Relaxed structures: R-3c GaF3(01-12) on P3221 SiO2(10-10)

1 cell of GaF3(01-12) on 1 of SiO2(10-10), with [2-1-10] along [1-210]; the film is strained by +3.4% and +0.9% in the plane and −0.1% along its normal. The learned potential PET-MAD placed the film on the substrate, for up to three pairs of terminations. DFT then relaxed up to 6 Å on each side of the interface, with the rest of the substrate held and the rest of the film rigid, and the same atoms of each slab alone.

The interface (36 F, 12 Ga, 30 O and 15 Si atoms), relaxed in r2SCAN+rVV10:
93
Lattice="4.874 0 0 0 5.3827 0 0 0 56" pbc="T T F"
O 4.473 4.505 6.547
Si 4.843 3.753 7.798
O 4.135 2.419 8.34
O 1.075 4.196 8.894
O 2.128 1.178 9.484
Si 3.595 1.794 9.729
Si 1.16 5.38 10.005
O 4.555 0.599 10.236
O 3.562 2.972 10.832
O 1.696 4.76 11.389
Si 2.619 3.579 11.992
O 1.676 2.396 12.556
O 3.544 4.193 13.157
O 4.529 1.19 13.725
Si 1.132 1.794 13.951
Si 3.569 0 14.251
O 2.092 0.604 14.477
O 1.107 2.984 15.045
O 4.112 4.779 15.643
Si 0.173 3.588 16.212
O 4.112 2.398 16.78
O 1.107 4.193 17.378
O 2.092 1.19 17.946
Si 3.569 1.794 18.172
Si 1.132 0 18.472
O 4.529 0.604 18.698
O 3.544 2.984 19.267
O 1.675 4.779 19.864
Si 2.61 3.588 20.433
O 1.675 2.398 21.001
O 3.544 4.193 21.599
O 4.529 1.19 22.167
Si 1.132 1.794 22.393
Si 3.576 0 22.694
O 2.096 0.601 22.914
O 1.083 2.956 23.51
O 4.16 4.813 24.079
Si 0.22 3.639 24.686
O 4.149 2.596 25.44
O 1.276 4.271 25.741
O 2.094 1.344 26.267
Si 1.16 0.14 26.725
Si 3.567 1.856 26.753
O 4.513 0.534 26.981
O 3.451 2.703 28.078
F 1.82 5.044 28.136
F 0.55 1.546 29.577
F 4.806 4.313 29.653
Ga 3.854 2.661 29.857
Ga 1.408 5.338 30.115
F 2.94 1.001 30.308
F 2.356 3.748 30.405
F 4.401 2.744 31.712
F 0.764 0.105 31.839
F 2.36 1.807 33.104
F 2.904 4.506 33.099
Ga 3.857 2.901 33.518
Ga 1.419 0.213 33.581
F 4.788 1.299 33.999
F 0.483 3.983 33.997
F 2.065 0.395 35.306
F 3.206 3.089 35.304
F 0.481 2.18 36.614
F 4.791 4.872 36.612
Ga 1.418 0.581 37.07
Ga 3.852 3.273 37.072
F 2.92 1.667 37.527
F 2.352 4.365 37.528
F 0.769 0.772 38.834
F 4.502 3.461 38.836
F 2.354 2.555 40.142
F 2.918 5.246 40.143
Ga 1.415 0.956 40.601
Ga 3.855 3.647 40.6
F 4.788 2.048 41.058
F 0.483 4.733 41.056
F 2.065 1.144 42.366
F 3.206 3.838 42.364
F 4.791 0.238 43.671
F 0.481 2.929 43.673
Ga 1.423 1.322 44.093
Ga 3.864 4.019 44.159
F 2.899 2.423 44.572
F 2.37 5.116 44.581
F 0.713 1.455 45.818
F 4.45 4.151 45.972
F 2.937 0.519 47.257
F 2.483 3.056 47.256
Ga 1.429 1.558 47.512
Ga 3.911 4.269 47.831
F 0.554 0.058 48.147
F 0.134 2.68 48.198
F 3.259 4.374 49.442

The strained slab of R-3c GaF3(01-12) alone (36 F and 12 Ga atoms), relaxed in r2SCAN+rVV10:
48
Lattice="4.874 0 0 0 5.3827 0 0 0 34.56" pbc="T T F"
F 1.998 5.239 6.681
F 0.264 1.544 7.931
F 4.71 4.176 7.988
Ga 1.359 5.34 8.296
Ga 3.838 2.667 8.604
F 2.788 1.164 8.862
F 2.326 3.702 8.851
F 0.82 0.075 10.152
F 4.553 2.771 10.297
F 2.372 1.81 11.547
F 2.906 4.497 11.543
Ga 1.409 0.21 11.957
Ga 3.852 2.905 12.024
F 4.791 1.299 12.445
F 0.486 3.984 12.443
F 2.068 0.395 13.752
F 3.208 3.09 13.75
F 0.484 2.18 15.06
F 4.793 4.872 15.058
Ga 1.42 0.581 15.516
Ga 3.855 3.273 15.518
F 2.923 1.667 15.973
F 2.354 4.365 15.975
F 0.771 0.773 17.28
F 4.505 3.461 17.282
F 2.356 2.555 18.588
F 2.921 5.246 18.59
Ga 1.418 0.956 19.047
Ga 3.857 3.647 19.046
F 4.791 2.049 19.504
F 0.486 4.733 19.502
F 2.068 1.145 20.812
F 3.208 3.839 20.81
F 4.793 0.239 22.117
F 0.484 2.93 22.119
Ga 1.425 1.323 22.539
Ga 3.866 4.02 22.606
F 2.901 2.424 23.018
F 2.373 5.117 23.028
F 0.715 1.456 24.264
F 4.453 4.151 24.418
F 2.939 0.52 25.703
F 2.485 3.056 25.702
Ga 1.431 1.558 25.958
Ga 3.913 4.269 26.277
F 0.557 0.058 26.593
F 0.136 2.681 26.644
F 3.261 4.374 27.889

The interface (36 F, 12 Ga, 30 O and 15 Si atoms), relaxed in r2SCAN+rVV10:
93
Lattice="4.874 0 0 0 5.3827 0 0 0 56" pbc="T T F"
O 0.984 3.945 6.924
O 2.753 0.761 7.163
Si 1.468 5.165 7.714
Si 3.839 1.584 7.931
O 0.406 1.032 8.02
O 3.558 2.802 8.876
O 1.97 4.863 9.278
Si 2.636 3.586 9.973
O 1.626 2.469 10.548
O 3.572 4.16 11.16
O 4.532 1.18 11.683
Si 1.129 1.802 11.928
Si 3.569 0 12.228
O 2.092 0.604 12.454
O 1.107 2.984 13.023
O 4.112 4.779 13.621
Si 0.173 3.588 14.189
O 4.112 2.398 14.757
O 1.107 4.193 15.355
O 2.092 1.19 15.923
Si 3.569 1.794 16.149
Si 1.132 0 16.45
O 4.529 0.604 16.675
O 3.544 2.984 17.244
O 1.675 4.779 17.842
Si 2.61 3.588 18.41
O 1.675 2.398 18.978
O 3.544 4.193 19.576
O 4.529 1.19 20.145
Si 1.132 1.794 20.37
Si 3.569 0 20.67
O 2.092 0.604 20.896
O 1.107 2.984 21.465
O 4.102 4.773 22.064
Si 0.192 3.607 22.635
O 4.164 2.404 23.24
O 1.153 4.261 23.753
O 2.172 1.204 24.519
Si 3.656 1.822 24.656
Si 1.188 5.368 24.932
O 4.605 0.626 25.177
O 3.689 3.066 25.698
O 1.637 4.621 26.288
Si 2.745 3.619 26.883
F 3.671 4.676 27.748
O 2.254 2.442 27.797
F 0.767 0.527 29.135
F 0.194 3.216 29.295
Ga 1.768 2.159 29.529
Ga 4.219 4.827 29.708
F 3.244 1.016 29.96
F 2.693 3.804 30.109
F 1.236 1.987 31.358
F 0.033 4.742 31.438
F 2.777 0.28 32.724
F 3.323 2.974 32.728
Ga 1.826 1.881 33.148
Ga 4.265 4.574 33.187
F 0.325 0.803 33.617
F 0.894 3.487 33.619
F 2.477 1.697 34.924
F 3.617 4.391 34.926
F 0.327 2.606 36.234
F 0.892 5.298 36.232
Ga 1.83 1.514 36.692
Ga 4.265 4.206 36.69
F 3.331 0.421 37.148
F 2.762 3.119 37.147
F 1.18 1.325 38.456
F 0.04 4.014 38.454
F 3.329 2.231 39.762
F 2.764 4.923 39.763
Ga 1.828 1.139 40.22
Ga 4.267 3.83 40.221
F 0.325 0.053 40.676
F 0.894 2.738 40.678
F 2.477 0.948 41.984
F 3.617 3.642 41.986
F 0.327 1.857 43.293
F 0.892 4.548 43.291
Ga 4.259 3.464 43.713
Ga 1.818 0.767 43.78
F 2.783 2.363 44.192
F 3.312 5.053 44.202
F 0.096 3.331 45.438
F 1.232 0.635 45.592
F 3.2 1.731 46.876
F 2.745 4.267 46.877
Ga 4.253 3.229 47.133
Ga 1.771 0.518 47.451
F 0.675 2.106 47.819
F 0.254 4.728 47.767
F 2.423 0.412 49.063
